Relaxed structures from a DFT study of Mg on Si's site at the 30° Shockley partial in Si (Fd-3m)

They can include metastable forms and reference structures, such as a clean host or a free molecule. Learned potentials proposed many of the starting structures, and made any amorphous part.

The defect in the dipole's cell (MgSi575, charge -1, net moment 1 μB), relaxed in r2SCAN:
576
Lattice="20.5541 -18.8822 0.9265 19.5229 18.8822 -0.7957 0 0 15.3992" pbc="T T T"
Si 11.989 9.028 -0.314
Si 27.566 9.826 -0.266
Si 25.38 6.674 -0.182
Si 25.36 9.023 -0.186
Si 14.229 9.813 -0.194
Si 14.255 12.182 -0.167
Si 21.017 2.741 -0.054
Si 16.55 3.533 -0.088
Si 23.226 3.531 -0.082
Si 16.498 5.89 -0.15
Si 23.171 5.884 -0.13
Si 18.724 6.669 -0.124
Si 18.705 9.026 -0.134
Si 20.929 9.808 -0.133
Si 20.938 12.165 -0.1
Si 16.498 12.957 -0.104
Si 23.158 12.951 -0.129
Si 23.196 15.307 -0.061
Si 16.56 15.318 -0.027
Si 18.803 16.106 -0.009
Si 12.379 -0.411 0.139
Si 14.551 0.388 0.064
Si 25.754 -2.748 0.219
Mg 30.403 -3.384 0.285
Si 12.421 -2.778 0.264
Si 28.085 -6.71 0.398
Si 10.287 -6.034 0.435
Si 10.283 -3.726 0.436
Si 8.047 -6.725 0.556
Si 30.296 -5.934 0.563
Si 5.879 -2.772 0.673
Si 5.952 -0.391 0.851
Si 3.788 0.409 0.945
Si 32.756 -2.642 0.96
Si 39.552 -0.408 1.075
Si 37.361 0.398 1.129
Si 4.063 2.764 1.165
Si 6.331 3.529 1.246
Si 32.91 -0.335 1.328
Si 6.375 5.892 1.319
Si 33.12 3.609 1.437
Si 33.133 5.947 1.479
Si 8.625 6.646 1.521
Si 30.911 2.868 1.647
Si 28.7 6.718 1.604
Si 28.687 9.055 1.629
Si 10.89 9.81 1.609
Si 9.185 -0.624 1.717
Si 10.949 2.695 1.68
Si 13.135 5.878 1.683
Si 26.503 5.899 1.73
Si 15.355 9.032 1.743
Si 24.252 9.802 1.749
Si 24.349 2.744 1.84
Si 13.173 3.516 1.76
Si 26.547 3.547 1.773
Si 19.841 5.882 1.809
Si 15.366 6.67 1.761
Si 22.058 6.665 1.796
Si 22.036 9.018 1.788
Si 17.587 9.812 1.788
Si 17.606 12.172 1.822
Si 24.253 12.15 1.777
Si 19.837 12.955 1.836
Si 28.863 -0.377 1.899
Si 24.478 0.39 1.919
Si 17.678 2.745 1.859
Si 19.896 3.527 1.861
Si 19.892 15.312 1.91
Si 22.116 16.109 1.888
Si 15.595 -0.4 2.038
Si 22.272 -0.4 1.965
Si 11.245 0.368 2.036
Si 17.8 0.392 1.997
Si 17.962 -16.114 2.1
Si 20.187 -15.319 2.082
Si 20.173 -3.535 2.104
Si 15.723 -2.754 2.123
Si 22.389 -2.753 2.104
Si 20.238 -12.962 2.152
Si 15.822 -12.156 2.205
Si 22.467 -12.179 2.168
Si 15.821 -9.808 2.229
Si 22.485 -9.819 2.196
Si 18.037 -9.025 2.191
Si 24.716 -9.042 2.24
Si 18.015 -6.673 2.176
Si 24.709 -6.678 2.217
Si 13.569 -5.906 2.241
Si 20.231 -5.889 2.164
Si 13.525 -3.553 2.19
Si 26.894 -3.538 2.194
Si 11.386 -9.064 2.348
Si 26.944 -5.905 2.286
Si 9.169 -2.883 2.327
Si 30.924 0.606 2.256
Si 29.201 -9.856 2.401
Si 11.374 -6.727 2.37
Si 29.063 -2.666 2.433
Si 31.456 -6.71 2.474
Si 6.941 -5.955 2.5
Si 6.961 -3.617 2.548
Si 33.698 -5.907 2.678
Si 7.257 0.366 2.7
Si 33.837 -3.541 2.794
Si 36.074 -2.778 2.874
Si 2.719 -0.405 2.864
Si 0.528 0.399 2.919
Si 36.311 -0.415 3.062
Si 34.165 0.432 3.167
Si 7.477 2.706 3.153
Si 34.214 2.797 3.325
Si 32.027 6.718 3.423
Si 9.747 3.432 3.538
Si 29.794 3.716 3.534
Si 9.753 5.822 3.48
Si 29.787 6.025 3.539
Si 11.994 6.631 3.592
Si 12.001 9.003 3.552
Si 27.58 9.811 3.582
Si 14.316 2.736 3.727
Si 27.653 2.773 3.698
Si 16.492 5.885 3.701
Si 23.181 5.883 3.717
Si 18.718 6.668 3.726
Si 25.391 6.676 3.664
Si 18.704 9.025 3.715
Si 25.366 9.026 3.662
Si 14.233 9.81 3.663
Si 20.928 9.809 3.717
Si 14.254 12.181 3.686
Si 20.944 12.167 3.749
Si 23.166 12.955 3.718
Si 27.712 0.401 3.804
Si 21.025 2.743 3.793
Si 16.541 3.528 3.764
Si 23.234 3.529 3.764
Si 16.5 12.951 3.756
Si 23.217 15.312 3.785
Si 18.955 -0.395 3.912
Si 25.537 -0.405 3.884
Si 14.437 0.386 3.945
Si 21.159 0.389 3.887
Si 16.595 15.309 3.858
Si 18.82 16.106 3.866
Si 21.275 -16.114 4
Si 23.517 -15.32 4.024
Si 16.845 -3.54 4.047
Si 19.052 -2.749 4.019
Si 12.224 -0.429 4.045
Si 16.896 -15.299 4.052
Si 23.575 -12.961 4.096
Si 16.923 -12.947 4.113
Si 19.14 -12.165 4.086
Si 19.146 -9.811 4.113
Si 21.368 -9.031 4.117
Si 21.348 -6.675 4.099
Si 16.901 -5.892 4.102
Si 23.573 -5.898 4.125
Si 23.512 -3.542 4.055
Si 12.412 -2.774 4.12
Si 25.733 -2.755 4.084
Si 25.817 -12.186 4.161
Si 12.507 -9.834 4.243
Si 25.844 -9.818 4.18
Si 14.712 -9.029 4.163
Si 14.691 -6.68 4.154
Si 28.096 -6.658 4.246
Si 28.086 -9.04 4.297
Si 10.243 -5.914 4.292
Si 30.342 -5.856 4.349
Si 10.224 -3.554 4.299
Si 30.374 -3.465 4.289
Si 8.044 -6.725 4.407
Si 5.92 -2.79 4.516
Si 6.133 -0.429 4.639
Si 32.659 -2.728 4.673
Si 3.926 0.393 4.75
Si 30.943 0.612 4.708
Si 32.999 -0.392 5.035
Si 39.506 -0.406 4.972
Si 37.317 0.4 5.039
Si 4.084 2.758 5.005
Si 6.346 3.522 5.078
Si 6.386 5.89 5.161
Si 33.132 3.625 5.264
Si 33.137 5.958 5.329
Si 30.933 2.865 5.366
Si 8.632 6.648 5.365
Si 10.879 9.84 5.436
Si 10.922 2.679 5.546
Si 13.13 5.859 5.544
Si 28.696 6.723 5.501
Si 28.686 9.059 5.502
Si 13.161 3.494 5.62
Si 26.541 3.549 5.623
Si 26.498 5.902 5.586
Si 15.361 6.66 5.614
Si 22.059 6.666 5.64
Si 15.356 9.023 5.596
Si 22.035 9.018 5.635
Si 17.59 9.804 5.642
Si 24.249 9.803 5.595
Si 24.248 12.15 5.63
Si 28.99 -0.362 5.664
Si 17.681 2.747 5.704
Si 24.345 2.743 5.696
Si 19.897 3.53 5.706
Si 19.842 5.884 5.655
Si 17.612 12.163 5.674
Si 19.843 12.951 5.686
Si 22.137 16.109 5.737
Si 15.629 -0.402 5.84
Si 22.25 -0.401 5.84
Si 17.823 0.394 5.815
Si 24.451 0.388 5.808
Si 19.915 15.309 5.766
Si 20.187 -15.315 5.941
Si 17.96 -16.112 5.963
Si 20.237 -12.958 6.005
Si 22.467 -12.171 6.021
Si 22.488 -9.811 6.046
Si 18.037 -9.024 6.043
Si 18.011 -6.672 6.031
Si 20.228 -5.89 6.017
Si 13.529 -3.557 6.037
Si 20.167 -3.536 5.958
Si 26.923 -3.511 6.039
Si 15.724 -2.756 5.962
Si 22.383 -2.754 5.96
Si 11.089 0.348 5.987
Si 15.826 -12.152 6.052
Si 15.822 -9.804 6.08
Si 24.722 -9.031 6.093
Si 24.716 -6.667 6.065
Si 13.573 -5.909 6.083
Si 26.953 -5.88 6.14
Si 29.166 -2.694 6.121
Si 11.386 -9.067 6.172
Si 11.377 -6.731 6.171
Si 29.203 -9.851 6.252
Si 31.446 -6.657 6.327
Si 9.145 -2.872 6.306
Si 6.936 -5.958 6.355
Si 6.946 -3.621 6.426
Si 33.693 -5.896 6.532
Si 33.736 -3.525 6.627
Si 36.004 -2.765 6.694
Si 2.785 -0.403 6.665
Si 0.593 0.401 6.734
Si 7.093 0.396 6.654
Si 36.158 -0.399 6.944
Si 9.142 -0.62 6.962
Si 7.449 2.726 7.023
Si 33.948 0.422 7.054
Si 34.159 2.785 7.171
Si 9.746 5.832 7.333
Si 32.027 6.722 7.274
Si 9.733 3.444 7.393
Si 29.851 3.548 7.37
Si 29.829 5.908 7.381
Si 11.985 6.651 7.434
Si 11.99 9.033 7.392
Si 27.565 9.827 7.432
Si 27.659 2.768 7.539
Si 25.376 6.683 7.509
Si 25.358 9.029 7.509
Si 14.231 9.814 7.507
Si 14.253 12.183 7.537
Si 27.852 0.419 7.605
Si 14.334 2.729 7.574
Si 21.014 2.743 7.642
Si 16.55 3.532 7.613
Si 23.222 3.531 7.611
Si 16.499 5.889 7.553
Si 23.17 5.885 7.566
Si 18.725 6.667 7.577
Si 18.707 9.024 7.568
Si 20.931 9.806 7.568
Si 20.94 12.162 7.603
Si 23.16 12.95 7.572
Si 16.498 12.955 7.597
Si 23.207 15.306 7.643
Si 25.637 -0.395 7.71
Si 21.113 0.389 7.742
Si 16.557 15.315 7.68
Si 18.803 16.107 7.696
Si 21.293 -16.113 7.845
Si 12.38 -0.412 7.839
Si 18.909 -0.397 7.769
Si 14.553 0.384 7.764
Si 16.862 -15.316 7.904
Si 23.532 -15.321 7.865
Si 23.583 -12.961 7.94
Si 19.131 -12.173 7.938
Si 21.353 -6.673 7.947
Si 16.829 -3.538 7.896
Si 23.529 -3.534 7.897
Si 19.032 -2.75 7.865
Si 25.758 -2.746 7.928
Si 16.908 -12.958 7.965
Si 25.825 -12.19 8.006
Si 19.145 -9.815 7.963
Si 25.846 -9.82 8.029
Si 14.704 -9.032 8.014
Si 21.369 -9.031 7.967
Si 14.679 -6.683 8.007
Si 16.889 -5.892 7.953
Si 23.58 -5.892 7.973
Si 12.421 -2.779 7.963
Si 12.49 -9.816 8.095
Si 28.085 -9.037 8.149
Si 28.089 -6.655 8.101
Si 10.287 -6.034 8.134
Si 10.284 -3.726 8.135
Si 30.329 -3.441 8.128
Si 30.326 -5.833 8.214
Si 8.047 -6.724 8.255
Si 5.887 -2.772 8.375
Si 32.599 -2.718 8.552
Si 5.956 -0.391 8.553
Si 3.794 0.412 8.647
Si 39.552 -0.406 8.776
Si 37.359 0.396 8.833
Si 4.067 2.767 8.866
Si 6.334 3.533 8.945
Si 32.823 -0.374 8.992
Si 6.378 5.898 9.02
Si 33.114 3.61 9.136
Si 33.132 5.948 9.18
Si 8.627 6.652 9.22
Si 30.904 2.879 9.343
Si 28.698 6.722 9.302
Si 28.686 9.059 9.328
Si 10.874 9.848 9.289
Si 9.187 -0.624 9.418
Si 10.95 2.694 9.38
Si 13.138 5.873 9.38
Si 26.496 5.915 9.419
Si 15.353 9.036 9.447
Si 24.253 9.801 9.449
Si 24.343 2.749 9.534
Si 13.176 3.512 9.459
Si 26.533 3.569 9.454
Si 19.842 5.881 9.509
Si 15.366 6.672 9.461
Si 22.059 6.664 9.496
Si 22.038 9.017 9.488
Si 17.588 9.811 9.489
Si 24.254 12.149 9.478
Si 17.602 12.171 9.525
Si 19.834 12.954 9.536
Si 28.825 -0.371 9.616
Si 24.463 0.393 9.611
Si 17.679 2.744 9.559
Si 19.896 3.527 9.561
Si 19.896 15.311 9.607
Si 22.12 16.108 9.587
Si 15.597 -0.402 9.738
Si 22.26 -0.398 9.656
Si 11.247 0.368 9.735
Si 17.801 0.392 9.696
Si 17.963 -16.116 9.801
Si 20.189 -15.319 9.783
Si 20.158 -3.536 9.794
Si 15.722 -2.755 9.824
Si 22.367 -2.752 9.788
Si 20.239 -12.961 9.852
Si 15.82 -12.157 9.905
Si 22.469 -12.177 9.868
Si 15.819 -9.808 9.928
Si 22.486 -9.817 9.895
Si 18.034 -9.026 9.89
Si 24.718 -9.037 9.942
Si 18.012 -6.674 9.875
Si 24.707 -6.674 9.917
Si 13.569 -5.905 9.941
Si 20.228 -5.89 9.863
Si 13.525 -3.552 9.89
Si 26.896 -3.521 9.898
Si 11.385 -9.06 10.048
Si 26.939 -5.886 9.997
Si 9.173 -2.884 10.029
Si 29.126 -2.704 9.971
Si 30.886 0.62 9.953
Si 29.2 -9.847 10.105
Si 11.373 -6.724 10.07
Si 31.439 -6.646 10.19
Si 6.943 -5.956 10.201
Si 6.966 -3.617 10.25
Si 33.692 -5.9 10.382
Si 7.26 0.366 10.4
Si 33.728 -3.535 10.477
Si 36.005 -2.774 10.538
Si 2.719 -0.405 10.563
Si 0.529 0.399 10.618
Si 36.283 -0.418 10.752
Si 34.114 0.379 10.851
Si 7.478 2.707 10.852
Si 34.193 2.762 11.013
Si 32.025 6.722 11.122
Si 9.748 3.433 11.236
Si 29.787 3.723 11.232
Si 9.753 5.824 11.178
Si 29.785 6.03 11.238
Si 11.993 9.017 11.233
Si 11.991 6.641 11.275
Si 27.581 9.811 11.283
Si 14.318 2.735 11.427
Si 27.63 2.811 11.374
Si 16.493 5.885 11.401
Si 23.181 5.883 11.417
Si 18.719 6.667 11.426
Si 25.391 6.677 11.364
Si 18.704 9.025 11.415
Si 25.367 9.026 11.362
Si 14.225 9.822 11.36
Si 20.929 9.808 11.416
Si 14.236 12.195 11.403
Si 20.944 12.166 11.448
Si 23.167 12.953 11.418
Si 27.654 0.463 11.468
Si 21.025 2.743 11.493
Si 16.543 3.527 11.464
Si 23.233 3.529 11.464
Si 16.487 12.957 11.453
Si 16.56 15.317 11.528
Si 23.218 15.31 11.484
Si 18.798 16.106 11.543
Si 18.954 -0.395 11.611
Si 25.504 -0.394 11.58
Si 14.439 0.386 11.645
Si 21.158 0.39 11.586
Si 21.276 -16.115 11.699
Si 16.878 -15.316 11.749
Si 23.518 -15.32 11.723
Si 16.846 -3.54 11.748
Si 23.481 -3.541 11.728
Si 19.052 -2.749 11.718
Si 12.226 -0.428 11.746
Si 16.914 -12.959 11.812
Si 23.575 -12.961 11.796
Si 19.133 -12.173 11.785
Si 19.141 -9.817 11.812
Si 21.364 -9.035 11.815
Si 21.346 -6.678 11.797
Si 16.901 -5.892 11.802
Si 23.569 -5.898 11.825
Si 12.415 -2.774 11.822
Si 25.684 -2.749 11.757
Si 25.817 -12.185 11.861
Si 12.507 -9.831 11.942
Si 25.843 -9.817 11.882
Si 14.712 -9.027 11.863
Si 14.691 -6.679 11.854
Si 28.083 -9.035 12.002
Si 28.089 -6.654 11.953
Si 10.243 -5.913 11.993
Si 10.226 -3.553 12.001
Si 30.295 -3.424 11.975
Si 8.045 -6.725 12.108
Si 30.32 -5.821 12.08
Si 5.92 -2.791 12.216
Si 6.133 -0.429 12.338
Si 32.598 -2.736 12.404
Si 3.925 0.392 12.448
Si 30.915 0.613 12.404
Si 32.964 -0.403 12.75
Si 39.494 -0.408 12.661
Si 37.302 0.395 12.732
Si 4.082 2.755 12.704
Si 6.345 3.519 12.777
Si 6.384 5.886 12.86
Si 33.125 3.618 12.953
Si 33.135 5.954 13.022
Si 30.925 2.863 13.063
Si 8.63 6.647 13.062
Si 10.881 9.836 13.122
Si 10.921 2.681 13.245
Si 13.126 5.867 13.235
Si 28.696 6.722 13.203
Si 28.687 9.058 13.204
Si 28.909 -0.307 13.29
Si 13.159 3.5 13.315
Si 26.539 3.553 13.325
Si 26.497 5.903 13.288
Si 15.359 6.663 13.31
Si 22.06 6.665 13.342
Si 15.352 9.027 13.292
Si 22.036 9.017 13.336
Si 17.586 9.808 13.337
Si 24.251 9.799 13.298
Si 24.249 12.147 13.331
Si 17.683 2.746 13.405
Si 24.343 2.747 13.398
Si 19.899 3.529 13.408
Si 19.843 5.883 13.356
Si 17.608 12.168 13.369
Si 19.839 12.953 13.381
Si 22.125 16.108 13.428
Si 15.631 -0.401 13.542
Si 22.245 -0.401 13.543
Si 17.826 0.393 13.517
Si 24.442 0.393 13.514
Si 19.898 15.311 13.451
Si 20.18 -15.319 13.638
Si 17.953 -16.117 13.658
Si 20.233 -12.961 13.704
Si 22.462 -12.174 13.72
Si 22.483 -9.814 13.744
Si 18.037 -9.025 13.742
Si 18.012 -6.673 13.73
Si 20.229 -5.89 13.717
Si 13.532 -3.556 13.739
Si 20.17 -3.535 13.657
Si 26.851 -3.502 13.687
Si 15.729 -2.755 13.665
Si 22.384 -2.754 13.656
Si 28.999 -2.586 13.707
Si 11.089 0.35 13.686
Si 15.823 -12.154 13.75
Si 15.821 -9.806 13.778
Si 24.715 -9.034 13.793
Si 24.717 -6.668 13.765
Si 13.574 -5.908 13.783
Si 26.949 -5.874 13.847
Si 11.386 -9.067 13.873
Si 11.378 -6.731 13.871
Si 29.201 -9.854 13.953
Si 9.144 -2.872 14.006
Si 31.422 -6.671 14.056
Si 6.935 -5.958 14.055
Si 6.944 -3.621 14.127
Si 33.667 -5.882 14.251
Si 33.732 -3.506 14.363
Si 36 -2.765 14.379
Si 2.779 -0.405 14.36
Si 0.585 0.395 14.427
Si 7.091 0.395 14.353
Si 36.155 -0.401 14.64
Si 9.141 -0.62 14.661
Si 33.953 0.435 14.749
Si 7.447 2.725 14.722
Si 34.16 2.793 14.861
Si 9.745 5.832 15.032
Si 32.028 6.717 14.972
Si 9.732 3.444 15.092
Si 29.851 3.541 15.075
Si 29.83 5.903 15.083
Si 11.985 6.65 15.13
Si 27.657 2.765 15.244
Si 27.849 0.419 15.294
Si 14.331 2.735 15.273
Si 25.636 -0.396 15.412
Si 21.117 0.387 15.449
Si 21.285 -16.12 15.542
Si 18.913 -0.397 15.474
Si 16.862 -15.312 15.6
Si 23.523 -15.331 15.563
Si 23.572 -12.975 15.639
Si 19.131 -12.171 15.637
Si 21.355 -6.673 15.647
Si 16.837 -3.537 15.599
Si 23.529 -3.533 15.601
Si 19.043 -2.75 15.571
Si 16.909 -12.956 15.663
Si 25.81 -12.211 15.704
Si 25.827 -9.85 15.726
Si 19.146 -9.815 15.663
Si 14.706 -9.033 15.714
Si 21.369 -9.03 15.666
Si 14.681 -6.683 15.706
Si 16.891 -5.891 15.653
Si 23.582 -5.892 15.673
Si 12.492 -9.819 15.794
Si 28.054 -9.071 15.846
